Relaxed surfaces of ZrHfO4 (Cmmm)

Miller indices refer to the conventional cell with roughly a = 6.9 Å, b = 6.9 Å, c = 3.2 Å. A slab's termination, or an adsorbate's site, needn't be the most stable one. Unless it was free, the lattice is the bulk crystal's, which may come from another functional.

A (100) slab (3 Hf, 12 O and 3 Zr atoms), relaxed in r2SCAN:
18
Lattice="3.2385 0 0 0 6.8559 0 0 0 24.5299" pbc="T T F"
O 0 0 7.544
Hf 1.619 0 8.671
O 1.619 2.152 8.693
O 1.619 4.703 8.693
Zr 0 3.428 8.945
O 0 0 10.19
O 0 3.428 10.929
Zr 0 0 12.265
O 1.619 1.389 12.265
Hf 1.619 3.428 12.265
O 1.619 5.467 12.265
O 0 3.428 13.601
O 0 0 14.34
Zr 0 3.428 15.585
O 1.619 2.152 15.837
O 1.619 4.703 15.837
Hf 1.619 0 15.858
O 0 0 16.986

A (100) slab with F added as an adsorbate (1 F, 6 Hf, 24 O and 6 Zr atoms, net moment 1 μB), relaxed in r2SCAN with the first 24 atoms held:
37
Lattice="6.477 0 0 0 6.8559 0 0 0 24.5299" pbc="T T F"
O 0 0 6.294
O 3.239 0 6.294
Hf 1.619 0 7.421
Hf 4.858 0 7.421
O 1.619 2.152 7.443
O 4.858 2.152 7.443
O 1.619 4.703 7.443
O 4.858 4.703 7.443
Zr 0 3.428 7.695
Zr 3.239 3.428 7.695
O 0 0 8.94
O 3.239 0 8.94
O 0 3.428 9.679
O 3.239 3.428 9.679
Zr 0 0 11.015
Zr 3.239 0 11.015
O 1.619 1.389 11.015
O 4.858 1.389 11.015
Hf 1.619 3.428 11.015
Hf 4.858 3.428 11.015
O 1.619 5.467 11.015
O 4.858 5.467 11.015
O 0 3.428 12.351
O 3.239 3.428 12.351
O 3.238 6.855 13.089
O 0 0 13.154
Zr 3.238 3.428 14.323
O 1.659 2.108 14.496
O 4.817 2.108 14.496
O 1.658 4.745 14.496
O 4.818 4.745 14.496
Hf 1.705 6.854 14.531
Hf 4.772 6.854 14.531
Zr 0 3.425 14.586
O 0 0.001 15.663
O 3.238 6.854 15.742
F 0 3.429 16.502

A (100) slab (6 Hf, 24 O and 6 Zr atoms), relaxed in HSE06+D4 with the first 24 atoms held:
36
Lattice="6.477 0 0 0 6.8559 0 0 0 24.5299" pbc="T T F"
O 0 0 6.294
O 3.239 0 6.294
Hf 1.619 0 7.421
Hf 4.858 0 7.421
O 1.619 2.152 7.443
O 4.858 2.152 7.443
O 1.619 4.703 7.443
O 4.858 4.703 7.443
Zr 0 3.428 7.695
Zr 3.239 3.428 7.695
O 0 0 8.94
O 3.239 0 8.94
O 0 3.428 9.679
O 3.239 3.428 9.679
Zr 0 0 11.015
Zr 3.239 0 11.015
O 1.619 1.389 11.015
O 4.858 1.389 11.015
Hf 1.619 3.428 11.015
Hf 4.858 3.428 11.015
O 1.619 5.467 11.015
O 4.858 5.467 11.015
O 0 3.428 12.351
O 3.239 3.428 12.351
O 0 0 13.073
O 3.239 0 13.073
Zr 0 3.428 14.32
Zr 3.239 3.428 14.32
Hf 1.619 0 14.583
Hf 4.858 0 14.583
O 1.619 2.16 14.557
O 4.858 2.16 14.557
O 1.619 4.696 14.557
O 4.858 4.696 14.557
O 0 0 15.705
O 3.239 0 15.705

A (100) slab with F added as an adsorbate (1 F, 6 Hf, 24 O and 6 Zr atoms, net moment 1 μB), relaxed in HSE06+D4 with the first 24 atoms held:
37
Lattice="6.477 0 0 0 6.8559 0 0 0 24.5299" pbc="T T F"
O 0 0 6.294
O 3.239 0 6.294
Hf 1.619 0 7.421
Hf 4.858 0 7.421
O 1.619 2.152 7.443
O 4.858 2.152 7.443
O 1.619 4.703 7.443
O 4.858 4.703 7.443
Zr 0 3.428 7.695
Zr 3.239 3.428 7.695
O 0 0 8.94
O 3.239 0 8.94
O 0 3.428 9.679
O 3.239 3.428 9.679
Zr 0 0 11.015
Zr 3.239 0 11.015
O 1.619 1.389 11.015
O 4.858 1.389 11.015
Hf 1.619 3.428 11.015
Hf 4.858 3.428 11.015
O 1.619 5.467 11.015
O 4.858 5.467 11.015
O 0 3.428 12.351
O 3.239 3.428 12.351
O 3.238 0.003 13.076
O 0 0.001 13.161
Zr 3.238 3.429 14.309
Hf 1.715 0 14.491
Hf 4.762 0 14.491
O 1.66 2.114 14.475
O 4.817 2.114 14.475
Zr 0 3.428 14.549
O 1.66 4.742 14.473
O 4.817 4.742 14.473
O 0 0.002 15.66
O 3.238 0.001 15.703
F 0 3.431 16.462
